Relaxed structures from a DFT study of Hf(NEt2)4 adsorbed on amorphous HfO2 with 6.7 OH per nm²

They can include metastable forms and reference structures, such as a clean host or a free molecule. Learned potentials proposed many of the starting structures, and made any amorphous part.

A slab (C16H68Hf57N4O126), relaxed in r2SCAN+rVV10 with the first 98 atoms held:
271
Lattice="15.2472 0 0 -0.319 15.6743 0 0 0 37" pbc="T T F"
H 7.604 2.005 5
H -0.179 9.842 5
O 8.225 2.324 5.655
O 0.442 10.161 5.655
H 1.45 0.731 6.021
H 4.524 0.803 6.006
H 8.914 8.568 6.021
H 11.988 8.641 6.006
O 8.821 7.727 6.479
O 1.038 15.564 6.479
O 3.826 1.022 6.627
O 11.291 8.86 6.627
H 10.919 1.131 6.691
H 3.136 8.968 6.691
O 7.547 5.319 6.869
O -0.236 13.156 6.869
O 5.129 7.232 7.066
O 12.593 15.069 7.066
Hf 7.816 3.453 7.209
H 10.625 4.383 7.22
Hf 0.033 11.29 7.209
H 2.842 12.22 7.22
O 5.897 3.012 7.3
O 10.089 3.586 7.311
O 13.361 10.85 7.3
O 2.306 11.423 7.311
O 10.721 0.922 7.61
Hf 7.031 7.106 7.559
O 2.938 8.759 7.61
Hf 14.495 14.944 7.559
O 2.511 3.734 7.75
O 9.975 11.571 7.75
O 11.856 6.194 7.916
Hf 10.344 7.409 7.914
O 4.073 14.031 7.916
Hf 2.561 15.247 7.914
Hf 4.123 2.649 7.981
H 1.353 7.215 7.958
Hf 11.587 10.486 7.981
H 8.817 15.052 7.958
O 14.827 1.235 8.287
O 7.044 9.072 8.287
O 0.89 6.638 8.578
O 8.354 14.475 8.578
O 14.596 4.25 8.751
Hf 4.214 7.455 8.782
O 6.813 12.088 8.751
Hf 11.678 15.292 8.782
O 8.764 6.704 8.932
O 0.981 14.541 8.932
Hf 10.463 2.474 9.042
Hf 2.68 10.312 9.042
O 3.262 1.059 9.13
O 8.433 2.797 9.117
Hf 1.417 4.688 9.109
O 10.726 8.896 9.13
O 0.65 10.634 9.117
Hf 8.881 12.526 9.109
Hf 13.088 5.505 9.356
O 3.423 5.713 9.389
O 6.07 6.754 9.431
Hf 5.305 13.342 9.356
O 10.887 13.55 9.389
O 13.534 14.591 9.431
O 11.571 4.074 9.567
O 3.788 11.911 9.567
O 12.37 1.489 9.836
Hf 14.381 2.308 9.78
O 4.587 9.326 9.836
Hf 6.598 10.145 9.78
O 4.514 3.097 9.872
O 11.978 10.934 9.872
O 10.217 0.44 9.973
O 13.995 7.212 9.951
O 2.434 8.277 9.973
O 6.212 15.049 9.951
O 1.076 2.909 10.215
O 8.54 10.746 10.215
O 6.831 4.718 10.661
Hf 7.788 6.702 10.7
Hf 0.68 7.495 10.69
O 14.295 12.555 10.661
Hf 0.005 14.54 10.7
Hf 8.144 15.332 10.69
Hf 4.758 4.939 10.828
Hf 12.222 12.776 10.828
Hf 2.804 2.056 10.92
Hf 10.268 9.893 10.92
O 0.854 5.526 10.956
O 8.318 13.363 10.956
O 11.955 6.266 11.061
O 4.172 14.104 11.061
O 10.081 2.694 11.168
Hf 8.046 3.218 11.179
O 13.575 4.257 11.203
O 2.298 10.531 11.168
Hf 0.263 11.055 11.179
O 5.792 12.095 11.203
O 1.737 0.35 11.337
O 14.593 0.89 11.267
O 7.282 1.346 11.332
O 9.201 8.185 11.338
O 6.813 8.723 11.265
O 14.742 9.184 11.329
O 1.403 13.025 11.544
O 3.05 4.081 11.598
Hf 11.308 4.392 11.634
O 9.19 5.188 11.552
O 10.514 11.913 11.601
Hf 3.528 12.228 11.636
Hf 11.388 0.892 11.736
Hf 3.593 8.726 11.744
O 4.588 6.86 11.794
Hf 13.143 7.804 11.766
O 12.056 14.7 11.782
Hf 5.357 15.633 11.777
O 4.224 1.256 12.154
O 11.677 9.077 12.161
O 9.645 0.066 12.463
O 12.136 2.628 12.487
O 1.848 7.912 12.468
O 4.354 10.459 12.488
Hf 14.956 4.733 12.609
O 14.544 6.732 12.606
Hf 7.175 12.565 12.607
O 6.781 14.574 12.598
O 7.345 6.656 12.732
O 14.812 14.499 12.728
O 5.158 4.557 12.923
O 12.613 12.409 12.923
Hf 0.574 0.931 12.992
Hf 8.042 8.766 12.994
O 2.188 2.275 13.233
O 7.885 3.567 13.246
O 9.652 10.112 13.244
O 0.097 11.408 13.244
O 14.936 2.768 13.256
O 7.153 10.602 13.255
O 10.697 4.802 13.531
O 2.905 12.642 13.523
Hf 3.084 4.212 13.583
Hf 10.541 12.055 13.587
Hf 12.941 14.525 13.748
O 11.838 0.538 13.818
O 1.391 5.272 13.801
Hf 8.741 5.507 13.761
Hf 5.474 6.684 13.754
O 4.037 8.375 13.833
O 8.852 13.117 13.79
Hf 0.956 13.342 13.757
H 15.002 7.153 13.925
H 7.239 14.996 13.88
O 5.954 1.384 14.009
O 13.404 9.23 14.014
Hf 3.668 1.016 14.148
Hf 13.138 2.315 14.138
O 13.421 4.498 14.094
O 9.447 7.58 14.069
Hf 5.355 10.152 14.139
O 5.633 12.337 14.083
O 1.665 15.422 14.067
Hf 11.14 8.862 14.168
O 4.468 14.92 14.231
O 12.245 7.081 14.312
O 14.259 0.582 14.4
Hf 6.193 3.414 14.378
Hf 2.196 7.29 14.376
O 6.471 8.416 14.397
Hf 13.65 11.262 14.379
Hf 9.664 15.152 14.36
O 3.737 5.943 14.623
O 11.195 13.8 14.623
O 4.117 3.025 14.822
O 0.128 7.404 14.844
O 11.578 10.871 14.825
O 7.6 15.246 14.815
O 6.817 5.357 14.87
O 14.278 13.207 14.862
Hf 11.88 5.265 15.089
Hf 4.099 13.116 15.088
O 11.981 3.101 15.693
O 9.771 5.311 15.712
O 4.198 10.947 15.686
O 1.989 13.147 15.702
Hf 6.248 0.272 15.765
O 10.084 0.914 15.782
Hf 13.728 8.154 15.804
H 11.232 2.5 15.906
O 2.32 8.521 15.949
H 3.471 10.361 15.972
H 7.295 12.715 16.068
O 4.208 0.87 16.235
O 6.674 2.387 16.184
O 14.139 10.281 16.166
H 9.3 1.031 16.331
O 11.668 8.704 16.252
H 9.392 5.798 16.449
H 1.549 8.585 16.533
H 7.753 11.05 16.455
H 9.728 12.5 16.526
H 1.605 13.59 16.463
H 4.159 1.779 16.554
O 13.005 6.228 16.617
H 11.601 9.585 16.639
O 5.158 14.101 16.578
C 7.662 12.064 16.861
H 7.095 2.665 17.001
H 14.609 10.461 16.984
H 7.956 15.125 17.15
H 11.012 14.158 17.313
O 7.538 0.083 17.406
C 9.013 12.533 17.366
H 13.275 5.96 17.496
O 14.847 8.243 17.492
H 5.406 13.943 17.552
H 6.908 12.032 17.653
N 9.019 13.877 17.938
H -0.113 7.482 17.998
H 4.095 11.933 17.993
H 9.411 11.801 18.094
H 10.627 0.688 18.216
C 10.418 14.202 18.239
H 8.794 1.859 18.625
H 3.791 14.957 18.605
H 7.587 3.966 18.796
H 6.384 2.657 18.915
H 10.844 13.43 18.904
C 10.624 15.561 18.884
C 3.871 12.147 19.04
H 12.003 0.035 19.097
H 3.026 12.838 19.077
H 5.384 0.336 19.159
N 5.573 13.989 19.254
C 7.245 3.122 19.404
Hf 7.573 14.662 19.39
C 4.564 15.061 19.38
H 3.553 11.21 19.502
C 8.368 2.103 19.6
H 8.001 11.89 19.741
H 5.905 11.973 19.662
C 5.096 12.7 19.762
H 10.092 15.656 19.838
N 7.935 0.864 20.221
H 9.181 2.574 20.173
H 6.889 3.534 20.35
H 10.444 11.93 20.438
H 9.614 10.385 20.678
C 3.884 15.163 20.742
H 3.619 0.41 20.791
C 8.306 12.099 20.774
H 4.886 12.764 20.839
H 3.201 14.332 20.921
C 9.658 11.427 21.003
N 8.281 13.546 20.97
H 6.307 1.543 21.4
H 7.554 11.601 21.405
C 7.285 1.046 21.513
H 4.612 15.18 21.554
H 7.062 0.054 21.922
H 9.941 11.431 22.057
H 8.202 2.879 22.256
C 8.784 13.961 22.268
H 8.828 15.049 22.277
H 9.821 13.622 22.409
C 8.102 1.829 22.539
H 9.108 1.419 22.644
H 6.903 13.792 23.334
C 7.944 13.479 23.449
H 7.614 1.795 23.515
H 7.955 12.391 23.537
H 8.327 13.889 24.386

A slab (C16H68Hf57N4O126), relaxed in r2SCAN+rVV10 with the first 98 atoms held:
271
Lattice="15.2472 0 0 -0.319 15.6743 0 0 0 37" pbc="T T F"
H 7.604 2.005 5
H -0.179 9.842 5
O 8.225 2.324 5.655
O 0.442 10.161 5.655
H 1.45 0.731 6.021
H 4.524 0.803 6.006
H 8.914 8.568 6.021
H 11.988 8.641 6.006
O 8.821 7.727 6.479
O 1.038 15.564 6.479
O 3.826 1.022 6.627
O 11.291 8.86 6.627
H 10.919 1.131 6.691
H 3.136 8.968 6.691
O 7.547 5.319 6.869
O -0.236 13.156 6.869
O 5.129 7.232 7.066
O 12.593 15.069 7.066
Hf 7.816 3.453 7.209
H 10.625 4.383 7.22
Hf 0.033 11.29 7.209
H 2.842 12.22 7.22
O 5.897 3.012 7.3
O 10.089 3.586 7.311
O 13.361 10.85 7.3
O 2.306 11.423 7.311
O 10.721 0.922 7.61
Hf 7.031 7.106 7.559
O 2.938 8.759 7.61
Hf 14.495 14.944 7.559
O 2.511 3.734 7.75
O 9.975 11.571 7.75
O 11.856 6.194 7.916
Hf 10.344 7.409 7.914
O 4.073 14.031 7.916
Hf 2.561 15.247 7.914
Hf 4.123 2.649 7.981
H 1.353 7.215 7.958
Hf 11.587 10.486 7.981
H 8.817 15.052 7.958
O 14.827 1.235 8.287
O 7.044 9.072 8.287
O 0.89 6.638 8.578
O 8.354 14.475 8.578
O 14.596 4.25 8.751
Hf 4.214 7.455 8.782
O 6.813 12.088 8.751
Hf 11.678 15.292 8.782
O 8.764 6.704 8.932
O 0.981 14.541 8.932
Hf 10.463 2.474 9.042
Hf 2.68 10.312 9.042
O 3.262 1.059 9.13
O 8.433 2.797 9.117
Hf 1.417 4.688 9.109
O 10.726 8.896 9.13
O 0.65 10.634 9.117
Hf 8.881 12.526 9.109
Hf 13.088 5.505 9.356
O 3.423 5.713 9.389
O 6.07 6.754 9.431
Hf 5.305 13.342 9.356
O 10.887 13.55 9.389
O 13.534 14.591 9.431
O 11.571 4.074 9.567
O 3.788 11.911 9.567
O 12.37 1.489 9.836
Hf 14.381 2.308 9.78
O 4.587 9.326 9.836
Hf 6.598 10.145 9.78
O 4.514 3.097 9.872
O 11.978 10.934 9.872
O 10.217 0.44 9.973
O 13.995 7.212 9.951
O 2.434 8.277 9.973
O 6.212 15.049 9.951
O 1.076 2.909 10.215
O 8.54 10.746 10.215
O 6.831 4.718 10.661
Hf 7.788 6.702 10.7
Hf 0.68 7.495 10.69
O 14.295 12.555 10.661
Hf 0.005 14.54 10.7
Hf 8.144 15.332 10.69
Hf 4.758 4.939 10.828
Hf 12.222 12.776 10.828
Hf 2.804 2.056 10.92
Hf 10.268 9.893 10.92
O 0.854 5.526 10.956
O 8.318 13.363 10.956
O 11.955 6.266 11.061
O 4.172 14.104 11.061
O 10.081 2.694 11.168
Hf 8.046 3.218 11.179
O 13.575 4.257 11.203
O 2.298 10.531 11.168
Hf 0.263 11.055 11.179
O 5.792 12.095 11.203
O 1.739 0.347 11.333
O 14.596 0.885 11.262
O 7.28 1.347 11.331
O 9.189 8.183 11.333
O 6.809 8.729 11.265
O 14.759 9.182 11.321
O 3.034 4.092 11.574
Hf 11.315 4.394 11.627
O 9.187 5.19 11.55
O 10.511 11.915 11.597
Hf 3.541 12.215 11.63
O 1.408 13.028 11.553
Hf 11.378 0.891 11.746
O 4.599 6.887 11.801
Hf 13.149 7.812 11.79
Hf 3.545 8.699 11.78
O 12.053 14.705 11.788
Hf 5.361 15.631 11.776
O 11.629 9.034 12.12
O 4.231 1.259 12.152
O 9.635 0.074 12.468
O 12.137 2.628 12.499
O 1.862 7.843 12.527
O 4.353 10.434 12.491
Hf 14.971 4.733 12.604
O 14.566 6.727 12.597
Hf 7.197 12.572 12.597
O 6.782 14.571 12.6
O 7.348 6.665 12.723
O 14.816 14.498 12.727
O 5.162 4.543 12.885
O 12.616 12.411 12.914
Hf 0.57 0.931 12.985
Hf 8.028 8.776 12.975
O 2.183 2.278 13.206
O 7.892 3.572 13.246
O 9.643 10.116 13.224
O 14.929 2.766 13.257
O 7.153 10.611 13.254
O 0.142 11.382 13.258
O 10.694 4.806 13.524
O 2.911 12.6 13.528
Hf 3.061 4.218 13.552
Hf 10.575 12.05 13.583
Hf 8.739 5.505 13.745
Hf 5.488 6.699 13.73
Hf 0.954 13.336 13.741
Hf 12.941 14.501 13.748
O 11.822 0.533 13.833
O 1.381 5.272 13.835
H 15.079 7.197 13.825
O 13.388 9.189 13.819
O 8.871 13.108 13.797
O 3.991 8.395 13.939
H 7.229 14.985 13.921
O 5.965 1.411 14.01
Hf 3.666 1.033 14.14
Hf 13.138 2.305 14.146
O 13.448 4.509 14.131
O 9.428 7.583 14.065
Hf 11.099 8.838 14.109
Hf 5.355 10.178 14.135
O 5.647 12.348 14.07
O 1.667 15.44 14.059
O 12.245 7.077 14.207
O 4.478 14.938 14.222
O 14.254 0.572 14.395
Hf 6.181 3.433 14.351
O 6.457 8.432 14.388
Hf 13.695 11.193 14.413
Hf 9.669 15.123 14.374
O 3.761 5.926 14.516
Hf 2.228 7.286 14.567
O 11.208 13.777 14.638
O 4.101 3.035 14.801
O 6.81 5.384 14.842
O 0.155 7.47 14.771
O 11.595 10.832 14.804
O 14.298 13.181 14.845
O 7.596 15.239 14.842
Hf 4.114 13.153 15.042
Hf 11.883 5.27 15.069
Hf 13.71 8.212 15.633
O 11.972 3.107 15.685
O 9.762 5.314 15.698
H 1.389 9.61 15.735
O 4.209 10.995 15.69
O 2.032 13.273 15.684
Hf 6.283 0.35 15.789
O 10.104 0.686 15.946
H 3.453 10.429 15.941
H 11.243 2.519 15.963
O 2.079 8.998 16.033
O 14.196 10.126 16.034
H 0.075 5.242 16.054
O 4.203 0.853 16.223
O 6.643 2.478 16.171
O 11.659 8.69 16.204
H 2.524 4.479 16.314
H 1.694 13.888 16.341
H 9.357 5.762 16.444
H 4.242 7.434 16.399
H 9.332 0.758 16.526
H 4.66 4.872 16.533
H 11.604 9.605 16.51
H 4.134 1.738 16.601
O 5.23 14.1 16.583
O 12.835 6.288 16.659
N 2.364 6.521 16.835
H 0.363 3.735 16.918
H 7.125 2.662 16.981
C 0.516 4.817 16.954
C 2.001 5.106 17.049
C 3.808 6.771 17.162
H 0.343 12.06 17.241
H 1.92 11.32 17.345
C 4.743 5.581 17.351
H 5.772 5.944 17.373
H 12.337 6.63 17.408
O 14.878 7.853 17.417
O 7.399 0.445 17.479
H 14.717 6.905 17.53
H 15.038 10.075 17.483
H 5.463 13.832 17.473
H 4.462 9.377 17.643
H -0.018 5.174 17.839
C 1.026 11.548 17.926
H 2.348 4.761 18.028
H 7.388 15.344 17.951
H 3.889 7.358 18.093
Hf 1.632 8.216 18.149
H 4.55 5.056 18.285
N 0.406 10.246 18.302
H 12.936 10.829 18.308
H 5.705 11.315 18.335
H 3.984 11.719 18.36
H 1.919 13.349 18.644
C 4.425 9.624 18.707
C 4.755 11.111 18.836
H 13.77 12.248 18.923
C 1.391 12.486 19.059
H 5.242 9.046 19.173
N 3.13 9.213 19.242
C 13.497 11.219 19.159
H 14.178 7.248 19.422
C 14.711 10.342 19.439
H 0.516 12.865 19.587
H 14.372 9.33 19.654
H 3.054 5.136 19.793
N 0.989 7.107 19.819
H 2.053 12.021 19.785
H 4.846 11.426 19.877
H 3.797 6.734 19.98
H 12.839 11.237 20.029
H 14.666 5.732 20.17
C 14.84 6.822 20.175
H 0.008 10.689 20.32
C 3.177 5.983 20.467
C 2.95 9.625 20.631
H 2.888 10.719 20.718
C 1.826 6.53 20.885
H 1.983 9.246 20.968
H 3.717 5.629 21.35
H 1.276 5.693 21.335
H 5.003 9.638 21.383
C 14.407 7.364 21.541
H 4.18 8.095 21.597
H 14.639 8.427 21.631
C 4.041 9.175 21.606
H 13.329 7.237 21.666
H 1.97 7.252 21.702
H 14.896 6.846 22.366
H 3.764 9.471 22.62

A slab (C16H68Hf57N4O126), relaxed in r2SCAN+rVV10 with the first 98 atoms held:
271
Lattice="15.2472 0 0 -0.319 15.6743 0 0 0 37" pbc="T T F"
H 7.604 2.005 5
H -0.179 9.842 5
O 8.225 2.324 5.655
O 0.442 10.161 5.655
H 1.45 0.731 6.021
H 4.524 0.803 6.006
H 8.914 8.568 6.021
H 11.988 8.641 6.006
O 8.821 7.727 6.479
O 1.038 15.564 6.479
O 3.826 1.022 6.627
O 11.291 8.86 6.627
H 10.919 1.131 6.691
H 3.136 8.968 6.691
O 7.547 5.319 6.869
O -0.236 13.156 6.869
O 5.129 7.232 7.066
O 12.593 15.069 7.066
Hf 7.816 3.453 7.209
H 10.625 4.383 7.22
Hf 0.033 11.29 7.209
H 2.842 12.22 7.22
O 5.897 3.012 7.3
O 10.089 3.586 7.311
O 13.361 10.85 7.3
O 2.306 11.423 7.311
O 10.721 0.922 7.61
Hf 7.031 7.106 7.559
O 2.938 8.759 7.61
Hf 14.495 14.944 7.559
O 2.511 3.734 7.75
O 9.975 11.571 7.75
O 11.856 6.194 7.916
Hf 10.344 7.409 7.914
O 4.073 14.031 7.916
Hf 2.561 15.247 7.914
Hf 4.123 2.649 7.981
H 1.353 7.215 7.958
Hf 11.587 10.486 7.981
H 8.817 15.052 7.958
O 14.827 1.235 8.287
O 7.044 9.072 8.287
O 0.89 6.638 8.578
O 8.354 14.475 8.578
O 14.596 4.25 8.751
Hf 4.214 7.455 8.782
O 6.813 12.088 8.751
Hf 11.678 15.292 8.782
O 8.764 6.704 8.932
O 0.981 14.541 8.932
Hf 10.463 2.474 9.042
Hf 2.68 10.312 9.042
O 3.262 1.059 9.13
O 8.433 2.797 9.117
Hf 1.417 4.688 9.109
O 10.726 8.896 9.13
O 0.65 10.634 9.117
Hf 8.881 12.526 9.109
Hf 13.088 5.505 9.356
O 3.423 5.713 9.389
O 6.07 6.754 9.431
Hf 5.305 13.342 9.356
O 10.887 13.55 9.389
O 13.534 14.591 9.431
O 11.571 4.074 9.567
O 3.788 11.911 9.567
O 12.37 1.489 9.836
Hf 14.381 2.308 9.78
O 4.587 9.326 9.836
Hf 6.598 10.145 9.78
O 4.514 3.097 9.872
O 11.978 10.934 9.872
O 10.217 0.44 9.973
O 13.995 7.212 9.951
O 2.434 8.277 9.973
O 6.212 15.049 9.951
O 1.076 2.909 10.215
O 8.54 10.746 10.215
O 6.831 4.718 10.661
Hf 7.788 6.702 10.7
Hf 0.68 7.495 10.69
O 14.295 12.555 10.661
Hf 0.005 14.54 10.7
Hf 8.144 15.332 10.69
Hf 4.758 4.939 10.828
Hf 12.222 12.776 10.828
Hf 2.804 2.056 10.92
Hf 10.268 9.893 10.92
O 0.854 5.526 10.956
O 8.318 13.363 10.956
O 11.955 6.266 11.061
O 4.172 14.104 11.061
O 10.081 2.694 11.168
Hf 8.046 3.218 11.179
O 13.575 4.257 11.203
O 2.298 10.531 11.168
Hf 0.263 11.055 11.179
O 5.792 12.095 11.203
O 1.72 0.353 11.339
O 14.583 0.912 11.281
O 7.28 1.344 11.331
O 9.188 8.193 11.331
O 6.797 8.741 11.276
O 14.737 9.196 11.317
O 1.408 13.037 11.55
O 3.046 4.081 11.59
O 9.18 5.197 11.56
O 10.509 11.917 11.592
Hf 3.516 12.231 11.632
Hf 11.35 4.382 11.667
Hf 3.598 8.73 11.742
Hf 11.358 0.886 11.759
O 4.585 6.864 11.792
Hf 13.149 7.802 11.776
O 12.05 14.708 11.822
Hf 5.358 15.647 11.755
O 4.202 1.225 12.152
O 11.669 9.07 12.159
O 9.623 0.03 12.463
O 12.127 2.59 12.506
O 1.857 7.924 12.468
O 4.351 10.471 12.494
Hf 14.948 4.735 12.607
O 14.592 6.761 12.582
Hf 7.158 12.576 12.603
O 6.752 14.576 12.613
O 7.334 6.665 12.727
O 14.796 14.501 12.727
O 5.144 4.562 12.915
O 12.619 12.377 12.905
Hf 0.546 0.95 12.998
Hf 8.033 8.774 12.99
O 2.182 2.276 13.211
O 7.865 3.556 13.249
O 9.648 10.108 13.239
O 0.127 11.396 13.235
O 7.155 10.62 13.273
O 14.95 2.792 13.356
O 2.909 12.639 13.532
Hf 3.066 4.221 13.574
O 10.642 4.72 13.551
Hf 10.562 12.006 13.576
O 1.387 5.283 13.808
Hf 8.738 5.509 13.756
Hf 5.472 6.693 13.752
O 4.042 8.384 13.834
O 8.876 13.134 13.78
Hf 0.948 13.35 13.752
Hf 12.938 14.519 13.758
O 11.722 0.52 13.919
O 13.33 4.583 13.874
H 15.025 7.165 13.901
H 7.248 15.159 13.851
O 5.909 1.392 13.997
O 13.433 9.195 13.975
O 9.432 7.582 14.056
Hf 5.35 10.153 14.144
O 5.636 12.341 14.109
O 1.637 15.431 14.075
Hf 3.649 1.029 14.151
Hf 13.108 2.364 14.197
Hf 11.142 8.813 14.166
O 12.24 7.073 14.332
Hf 13.671 11.213 14.347
O 4.449 14.919 14.325
O 14.21 0.574 14.399
Hf 6.166 3.429 14.365
Hf 2.198 7.295 14.373
O 6.471 8.425 14.403
Hf 9.664 15.03 14.36
O 3.737 5.947 14.618
O 11.214 13.724 14.632
O 4.083 3.029 14.815
O 0.14 7.403 14.834
O 11.616 10.83 14.795
O 14.295 13.179 14.836
O 7.622 15.399 14.776
O 6.802 5.361 14.863
Hf 11.878 5.161 15.114
Hf 4.081 13.098 15.093
O 12.204 3.22 15.737
O 9.777 5.415 15.708
O 4.203 10.939 15.713
O 1.978 13.164 15.71
Hf 6.214 0.305 15.775
Hf 13.718 8.111 15.776
H 8.735 11.281 15.879
O 2.326 8.525 15.953
H 3.48 10.342 15.991
O 14.145 10.257 16.141
O 4.173 0.875 16.245
O 6.573 2.419 16.179
O 11.669 8.698 16.255
H 8.377 13.643 16.326
H 12.957 14.204 16.31
H 9.457 6.04 16.365
H 1.607 13.676 16.435
O 9.673 15.67 16.411
H 9.459 2.861 16.519
H 1.551 8.574 16.533
H 9.06 0.268 16.6
H 4.129 1.774 16.595
O 13.04 6.187 16.587
H 11.617 9.584 16.632
H 10.216 11.957 16.601
O 5.176 14.078 16.624
C 9.167 11.713 16.79
H 14.642 10.403 16.95
H 14.89 15.632 16.939
H 12.807 0.091 16.962
H 7.025 2.661 16.989
H 11.572 1.951 17.158
C 8.378 12.96 17.175
C 12.932 14.793 17.233
H 7.327 12.669 17.287
O 7.408 0.275 17.436
H 13.449 5.814 17.369
O 14.824 8.229 17.481
H 5.468 13.845 17.508
C 9.234 2.948 17.583
H 9.127 10.938 17.559
H 12.772 12.238 17.561
H 8.648 3.86 17.718
H 14.897 14.038 17.694
C 14.38 14.998 17.668
H 8.638 2.086 17.888
H 7.387 15.139 17.882
H 15.07 7.489 18.037
H 11.05 3.949 18.135
N 11.384 1.87 18.166
H 13.26 2.826 18.17
N 12.064 14.104 18.188
C 10.497 3.036 18.399
N 8.846 13.666 18.377
Hf 10.357 15.139 18.396
C 12.564 12.775 18.502
H 14.456 15.451 18.659
H 13.263 1.184 18.802
C 12.709 2.122 18.806
H 10.699 11.737 18.831
H 13.53 12.862 19.02
H 6.28 12.505 19.054
C 11.627 11.943 19.356
H 10.26 3.091 19.46
H 12.105 10.993 19.605
H 8.621 11.922 19.559
C 8.352 12.989 19.578
H 8.752 0.838 19.71
H 6.504 14.132 19.738
C 6.838 13.091 19.788
C 12.639 2.65 20.227
H 12.298 3.684 20.27
H 11.371 12.448 20.29
H 8.864 13.415 20.441
N 10.17 15.561 20.397
C 9.314 0.716 20.651
H 13.636 2.615 20.67
H 11.977 2.042 20.843
H 6.562 12.699 20.77
H 12.511 14.051 20.846
H 13.23 0.085 20.898
H 9.629 1.731 20.951
C 12.382 14.963 21.423
H 7.695 14.866 21.517
C 10.918 15.315 21.621
C 8.347 0.208 21.72
H 7.467 0.854 21.757
H 10.44 14.517 22.213
H 11.183 0.541 22.257
H 12.858 14.821 22.396
H 8.81 0.223 22.707

The free adsorbate (C16H40HfN4), relaxed in r2SCAN+rVV10:
61
C16H40HfN4
Hf -0.066 0.22 -0.09
C 0.457 -1.441 3.704
C 0.124 -0.099 3.055
N 0.776 0.121 1.777
C 2.233 0.178 1.83
C 2.799 1.268 2.737
H 0.23 -2.261 3.018
H 1.512 -1.51 3.971
H -0.124 -1.581 4.618
H -0.957 -0.044 2.895
H 0.357 0.71 3.764
H 2.662 -0.792 2.127
H 2.598 0.362 0.809
H 2.392 2.245 2.468
H 2.566 1.081 3.786
H 3.886 1.31 2.644
C 2.113 -2.721 -2.128
C 1.406 -2.33 -0.833
N 0.175 -1.574 -1.027
C -0.848 -2.256 -1.806
C -1.312 -3.584 -1.214
H 3.077 -3.185 -1.909
H 2.287 -1.843 -2.753
H 1.527 -3.436 -2.707
H 1.229 -3.236 -0.233
H 2.089 -1.716 -0.233
H -0.504 -2.426 -2.838
H -1.707 -1.582 -1.884
H -1.649 -3.448 -0.183
H -0.516 -4.33 -1.211
H -2.142 -3.991 -1.796
C -3.646 0.143 1.812
C -2.776 -0.415 0.69
N -2.059 0.591 -0.081
C -2.886 1.575 -0.757
C -3.862 0.982 -1.769
H -3.068 0.81 2.455
H -4.487 0.712 1.411
H -4.055 -0.664 2.422
H -3.392 -1.057 0.04
H -2.03 -1.101 1.13
H -2.213 2.262 -1.276
H -3.446 2.183 -0.03
H -4.605 0.341 -1.291
H -4.401 1.778 -2.287
H -3.329 0.387 -2.513
C 0.378 3.415 0.375
C 1.308 2.918 -0.723
N 0.915 1.611 -1.232
C 1.488 1.322 -2.539
C 3.003 1.128 -2.53
H -0.639 3.539 -0.003
H 0.718 4.376 0.765
H 0.347 2.716 1.217
H 1.3 3.643 -1.553
H 2.341 2.914 -0.338
H 1.237 2.136 -3.238
H 1.017 0.415 -2.929
H 3.369 0.878 -3.528
H 3.279 0.316 -1.852
H 3.521 2.032 -2.203
